Relaxed structures: Fm-3m PbSe(100) on P63cm GdInO3(10-10)

4 cells of PbSe(100) on 1 of GdInO3(10-10), with [001] along [1-210]; the film is strained by +2.9% and +0.1% in the plane and −0.2% along its normal. The learned potential PET-MAD placed the film on the substrate, for up to three pairs of terminations. DFT then relaxed up to 6 Å on each side of the interface, with the rest of the substrate held and the rest of the film rigid, and the same atoms of each slab alone.

The interface (24 Gd, 24 In, 72 O, 32 Pb and 32 Se atoms), relaxed in r2SCAN+rVV10:
184
Lattice="6.3234 0 0 0 12.2973 0 0 0 57.6" pbc="T T F"
O 1.782 0.852 6.801
O 6.115 3.331 6.849
O 4.547 7.002 6.798
O 0.212 9.483 6.848
In 1.835 2.868 7.008
O 2.116 4.885 7.018
In 4.491 9.017 7.007
O 4.208 11.033 7.016
Gd 6.254 5.624 7.092
Gd 0.071 11.775 7.092
Gd 3.176 0.007 8.619
In 5.208 2.824 8.645
Gd 3.148 6.156 8.619
In 1.116 8.974 8.644
O 5.437 0.72 8.666
O 3.141 2.428 8.694
O 0.888 6.868 8.664
O 3.184 8.577 8.691
O 5.054 4.962 8.773
O 1.271 11.111 8.773
O 2.179 4.936 10.336
O 4.145 11.085 10.337
In 2.088 2.829 10.502
O 6.307 3.152 10.459
Gd 6.32 5.719 10.537
In 4.235 8.978 10.5
O 0.017 9.302 10.459
Gd 0.004 11.868 10.537
O 2.023 0.753 10.664
O 4.301 6.902 10.662
O 5.178 0.761 12.131
O 1.146 6.91 12.131
In 5.269 2.837 12.289
O 3.162 3.176 12.29
Gd 3.162 5.714 12.29
In 1.054 8.985 12.289
O 3.162 9.324 12.29
Gd 3.162 11.863 12.29
O 5.358 4.933 12.443
O 0.966 11.082 12.443
Gd 0 0.023 14.115
O 2.291 0.761 14.115
O 0 2.46 14.115
In 2.109 2.837 14.115
O 1.931 4.933 14.115
Gd 0 6.172 14.115
O 4.032 6.91 14.115
O 0 8.609 14.115
In 4.214 8.985 14.115
O 4.392 11.082 14.115
O 5.358 4.933 15.788
O 0.966 11.082 15.788
In 5.269 2.837 15.942
O 3.162 3.176 15.941
Gd 3.162 5.714 15.941
In 1.054 8.985 15.942
O 3.162 9.324 15.941
Gd 3.162 11.863 15.941
O 5.178 0.761 16.1
O 1.146 6.91 16.1
O 2.016 0.761 17.607
O 4.307 6.91 17.607
In 2.107 2.837 17.765
O 0 3.176 17.766
Gd 0 5.714 17.766
In 4.216 8.985 17.765
O 0 9.324 17.766
Gd 0 11.863 17.766
O 2.196 4.933 17.919
O 4.127 11.082 17.919
Gd 3.162 0.023 19.592
O 5.453 0.761 19.592
O 3.162 2.46 19.592
In 5.271 2.837 19.592
O 5.093 4.933 19.592
Gd 3.162 6.172 19.592
O 0.87 6.91 19.592
O 3.162 8.609 19.592
In 1.053 8.985 19.592
O 1.23 11.082 19.592
O 2.196 4.933 21.264
O 4.127 11.082 21.264
In 2.107 2.837 21.418
O 0 3.176 21.417
Gd 0 5.714 21.417
In 4.216 8.985 21.418
O 0 9.324 21.417
Gd 0 11.863 21.417
O 2.016 0.761 21.576
O 4.307 6.91 21.576
O 5.179 0.779 23.074
O 1.145 6.928 23.074
O 3.156 3.157 23.248
Gd 3.163 5.709 23.202
O 3.167 9.306 23.248
Gd 3.161 11.857 23.202
In 5.273 2.848 23.257
In 1.051 8.996 23.257
O 5.353 4.936 23.399
O 0.971 11.085 23.399
O 1.915 4.926 24.997
O 4.408 11.074 24.997
Gd 6.303 0.057 25.078
O 2.277 0.745 25.062
O 0.01 2.492 25.093
In 2.127 2.829 25.111
Gd 0.021 6.205 25.078
O 4.046 6.893 25.062
O 6.314 8.64 25.093
In 4.197 8.978 25.111
Gd 3.161 5.649 26.711
Gd 3.162 11.797 26.71
O 5.409 5.033 26.815
O 0.914 11.181 26.815
O 5.048 0.786 26.941
In 5.287 2.903 26.935
O 3.193 3.287 26.87
O 1.275 6.935 26.94
In 1.036 9.052 26.935
O 3.13 9.435 26.869
Pb 0.105 5.953 28.888
Pb 6.219 12.102 28.888
Se 0.107 2.832 29.337
Se 6.217 8.981 29.337
Pb 3.036 2.847 29.53
Pb 3.288 8.996 29.53
Se 3.227 5.842 29.586
Se 3.098 11.991 29.585
Se 3.131 2.829 32.52
Se 6.316 5.899 32.545
Se 3.197 8.978 32.52
Se 0.017 12.048 32.545
Pb 6.263 2.876 32.596
Pb 3.19 5.914 32.563
Pb 0.048 9.023 32.597
Pb 3.099 12.062 32.563
Pb 3.16 2.843 35.587
Se 6.322 2.843 35.587
Se 3.16 5.917 35.587
Pb 6.322 5.917 35.587
Pb 3.16 8.991 35.587
Se 6.322 8.991 35.587
Se 3.16 12.066 35.587
Pb 6.322 12.066 35.587
Se 3.16 2.843 38.654
Pb 6.322 2.843 38.654
Pb 3.16 5.917 38.654
Se 6.322 5.917 38.654
Se 3.16 8.991 38.654
Pb 6.322 8.991 38.654
Pb 3.16 12.066 38.654
Se 6.322 12.066 38.654
Pb 3.16 2.843 41.72
Se 6.322 2.843 41.72
Se 3.16 5.917 41.72
Pb 6.322 5.917 41.72
Pb 3.16 8.991 41.72
Se 6.322 8.991 41.72
Se 3.16 12.066 41.72
Pb 6.322 12.066 41.72
Se 3.16 2.843 44.787
Pb 6.322 2.843 44.787
Pb 3.16 5.917 44.787
Se 6.322 5.917 44.787
Se 3.16 8.991 44.787
Pb 6.322 8.991 44.787
Pb 3.16 12.066 44.787
Se 6.322 12.066 44.787
Pb 3.168 2.836 48.011
Se 6.322 2.831 47.977
Pb 0.006 5.91 48.011
Se 3.16 5.905 47.977
Pb 3.168 8.985 48.011
Se 6.322 8.98 47.977
Pb 0.006 12.059 48.011
Se 3.16 12.054 47.977
Pb 6.313 2.845 50.834
Pb 3.151 5.92 50.834
Pb 6.313 8.994 50.834
Pb 3.151 12.068 50.834
Se 3.165 2.833 50.893
Se 0.003 5.907 50.893
Se 3.165 8.982 50.893
Se 0.003 12.056 50.893

The strained slab of Fm-3m PbSe(100) alone (32 Pb and 32 Se atoms), relaxed in r2SCAN+rVV10:
64
Lattice="6.3234 0 0 0 12.2973 0 0 0 34.56" pbc="T T F"
Se 0.112 2.802 6.577
Pb 3.042 2.799 6.631
Se 3.267 5.877 6.575
Pb 6.199 5.872 6.632
Pb 3.037 8.948 6.631
Se 0.103 8.95 6.575
Se 3.273 12.024 6.576
Pb 6.204 12.022 6.631
Se 3.218 2.801 9.517
Pb 6.313 2.799 9.495
Se 0.054 5.875 9.516
Pb 3.149 5.874 9.494
Se 3.216 8.949 9.516
Pb 6.309 8.947 9.494
Se 0.054 12.024 9.516
Pb 3.15 12.022 9.495
Pb 3.156 2.801 12.673
Se 6.317 2.801 12.673
Se 3.156 5.876 12.673
Pb 6.317 5.876 12.673
Pb 3.156 8.95 12.673
Se 6.317 8.95 12.673
Se 3.156 12.024 12.673
Pb 6.317 12.024 12.673
Se 3.156 2.801 15.739
Pb 6.317 2.801 15.739
Pb 3.156 5.876 15.739
Se 6.317 5.876 15.739
Se 3.156 8.95 15.739
Pb 6.317 8.95 15.739
Pb 3.156 12.024 15.739
Se 6.317 12.024 15.739
Pb 3.156 2.801 18.806
Se 6.317 2.801 18.806
Se 3.156 5.876 18.806
Pb 6.317 5.876 18.806
Pb 3.156 8.95 18.806
Se 6.317 8.95 18.806
Se 3.156 12.024 18.806
Pb 6.317 12.024 18.806
Se 3.156 2.801 21.872
Pb 6.317 2.801 21.872
Pb 3.156 5.876 21.872
Se 6.317 5.876 21.872
Se 3.156 8.95 21.872
Pb 6.317 8.95 21.872
Pb 3.156 12.024 21.872
Se 6.317 12.024 21.872
Pb 3.163 2.795 25.096
Se 6.317 2.79 25.062
Pb 0.002 5.869 25.096
Se 3.156 5.864 25.062
Pb 3.163 8.943 25.096
Se 6.317 8.938 25.062
Pb 0.002 12.018 25.096
Se 3.156 12.012 25.062
Pb 6.309 2.804 27.919
Pb 3.147 5.878 27.919
Pb 6.309 8.953 27.919
Pb 3.147 12.027 27.919
Se 3.16 2.792 27.978
Se 6.322 5.866 27.978
Se 3.16 8.94 27.978
Se 6.322 12.014 27.978

The interface (24 Gd, 24 In, 72 O, 32 Pb and 32 Se atoms), relaxed in r2SCAN+rVV10:
184
Lattice="6.3234 0 0 0 12.2973 0 0 0 57.6" pbc="T T F"
O 5.258 4.834 6.795
O 1.067 10.982 6.794
O 2.953 3.292 6.862
O 3.373 9.444 6.861
In 5.002 2.816 7.016
O 1.348 6.947 7.05
In 1.323 8.965 7.016
O 4.979 0.798 7.052
Gd 3.159 5.589 7.104
Gd 3.165 11.741 7.105
O 2.02 0.693 8.534
O 4.304 6.84 8.532
Gd 6.32 5.708 8.637
In 4.288 8.945 8.649
Gd 0.003 11.856 8.637
In 2.037 2.797 8.652
O 6.298 3.138 8.715
O 0.027 9.289 8.715
O 2.158 4.936 8.913
O 4.165 11.084 8.913
Gd 3.164 0.028 10.538
O 5.447 0.756 10.511
O 3.138 2.443 10.468
In 5.244 2.835 10.517
O 5.098 4.943 10.487
Gd 3.159 6.177 10.538
O 0.877 6.904 10.511
O 3.187 8.591 10.466
In 1.081 8.984 10.517
O 1.227 11.092 10.488
O 2.196 4.933 12.146
O 4.127 11.082 12.146
In 2.107 2.837 12.3
O 0 3.176 12.299
Gd 0 5.714 12.299
In 4.216 8.985 12.3
O 0 9.324 12.299
Gd 0 11.863 12.299
O 2.016 0.761 12.458
O 4.307 6.91 12.458
O 5.178 0.761 13.966
O 1.146 6.91 13.966
In 5.269 2.837 14.123
O 3.162 3.176 14.125
Gd 3.162 5.714 14.125
In 1.054 8.985 14.123
O 3.162 9.324 14.125
Gd 3.162 11.863 14.125
O 5.358 4.933 14.277
O 0.966 11.082 14.277
Gd 0 0.023 15.95
O 2.291 0.761 15.95
O 0 2.46 15.95
In 2.109 2.837 15.95
O 1.931 4.933 15.95
Gd 0 6.172 15.95
O 4.032 6.91 15.95
O 0 8.609 15.95
In 4.214 8.985 15.95
O 4.392 11.082 15.95
O 5.358 4.933 17.622
O 0.966 11.082 17.622
In 5.269 2.837 17.776
O 3.162 3.176 17.775
Gd 3.162 5.714 17.775
In 1.054 8.985 17.776
O 3.162 9.324 17.775
Gd 3.162 11.863 17.775
O 5.178 0.761 17.934
O 1.146 6.91 17.934
O 2.016 0.761 19.442
O 4.307 6.91 19.442
In 2.107 2.837 19.6
O 0 3.176 19.601
Gd 0 5.714 19.601
In 4.216 8.985 19.6
O 0 9.324 19.601
Gd 0 11.863 19.601
O 2.196 4.933 19.754
O 4.127 11.082 19.754
Gd 3.162 0.023 21.426
O 5.453 0.761 21.426
O 3.162 2.46 21.426
In 5.271 2.837 21.426
O 5.093 4.933 21.426
Gd 3.162 6.172 21.426
O 0.87 6.91 21.426
O 3.162 8.609 21.426
In 1.053 8.985 21.426
O 1.23 11.082 21.426
O 2.192 4.919 23.086
O 4.131 11.067 23.086
Gd 0 5.703 23.212
Gd 0 11.852 23.212
In 2.102 2.832 23.27
O 6.309 3.181 23.262
In 4.221 8.98 23.27
O 0.014 9.33 23.262
O 2.018 0.764 23.408
O 4.305 6.912 23.408
O 5.166 0.784 24.867
O 1.157 6.933 24.867
In 5.264 2.866 25.115
O 3.154 3.203 25.106
Gd 3.144 5.703 25.089
In 1.059 9.015 25.115
O 3.17 9.352 25.106
Gd 3.179 11.852 25.089
O 5.354 4.963 25.209
O 0.97 11.112 25.209
Gd 0.02 0.125 26.709
Gd 6.304 6.274 26.709
O 2.277 0.756 26.842
O 4.046 6.905 26.841
O 0.016 2.454 26.874
O 1.872 4.993 26.916
O 6.308 8.602 26.874
O 4.452 11.142 26.916
In 2.107 2.879 26.951
In 4.217 9.028 26.951
Pb 3.068 6.002 28.895
Pb 3.256 12.15 28.895
Se 3.249 2.952 29.357
Se 3.076 9.101 29.357
Pb 6.178 2.943 29.538
Pb 0.146 9.092 29.538
Se 6.228 6.069 29.586
Se 0.097 12.217 29.586
Se 6.287 2.973 32.521
Se 3.121 6.031 32.546
Se 0.041 9.121 32.521
Se 3.208 12.18 32.545
Pb 3.094 3.007 32.597
Pb 0.023 6.054 32.563
Pb 3.22 9.155 32.598
Pb 6.28 12.203 32.564
Se 3.161 2.978 35.59
Pb 6.322 2.978 35.59
Pb 3.161 6.052 35.59
Se 6.322 6.052 35.59
Se 3.161 9.126 35.59
Pb 6.322 9.126 35.59
Pb 3.161 12.2 35.59
Se 6.322 12.2 35.59
Pb 3.161 2.978 38.657
Se 6.322 2.978 38.657
Se 3.161 6.052 38.657
Pb 6.322 6.052 38.657
Pb 3.161 9.126 38.657
Se 6.322 9.126 38.657
Se 3.161 12.2 38.657
Pb 6.322 12.2 38.657
Se 3.161 2.978 41.723
Pb 6.322 2.978 41.723
Pb 3.161 6.052 41.723
Se 6.322 6.052 41.723
Se 3.161 9.126 41.723
Pb 6.322 9.126 41.723
Pb 3.161 12.2 41.723
Se 6.322 12.2 41.723
Pb 3.161 2.978 44.789
Se 6.322 2.978 44.789
Se 3.161 6.052 44.789
Pb 6.322 6.052 44.789
Pb 3.161 9.126 44.789
Se 6.322 9.126 44.789
Se 3.161 12.2 44.789
Pb 6.322 12.2 44.789
Pb 0.006 2.971 48.013
Se 3.161 2.966 47.979
Pb 3.168 6.045 48.013
Se 6.322 6.04 47.979
Pb 0.006 9.12 48.013
Se 3.161 9.114 47.979
Pb 3.168 12.194 48.013
Se 6.322 12.189 47.979
Pb 3.152 2.98 50.837
Pb 6.313 6.054 50.837
Pb 3.152 9.129 50.837
Pb 6.313 12.203 50.837
Se 0.004 2.968 50.896
Se 3.165 6.042 50.896
Se 0.004 9.116 50.896
Se 3.165 12.191 50.896
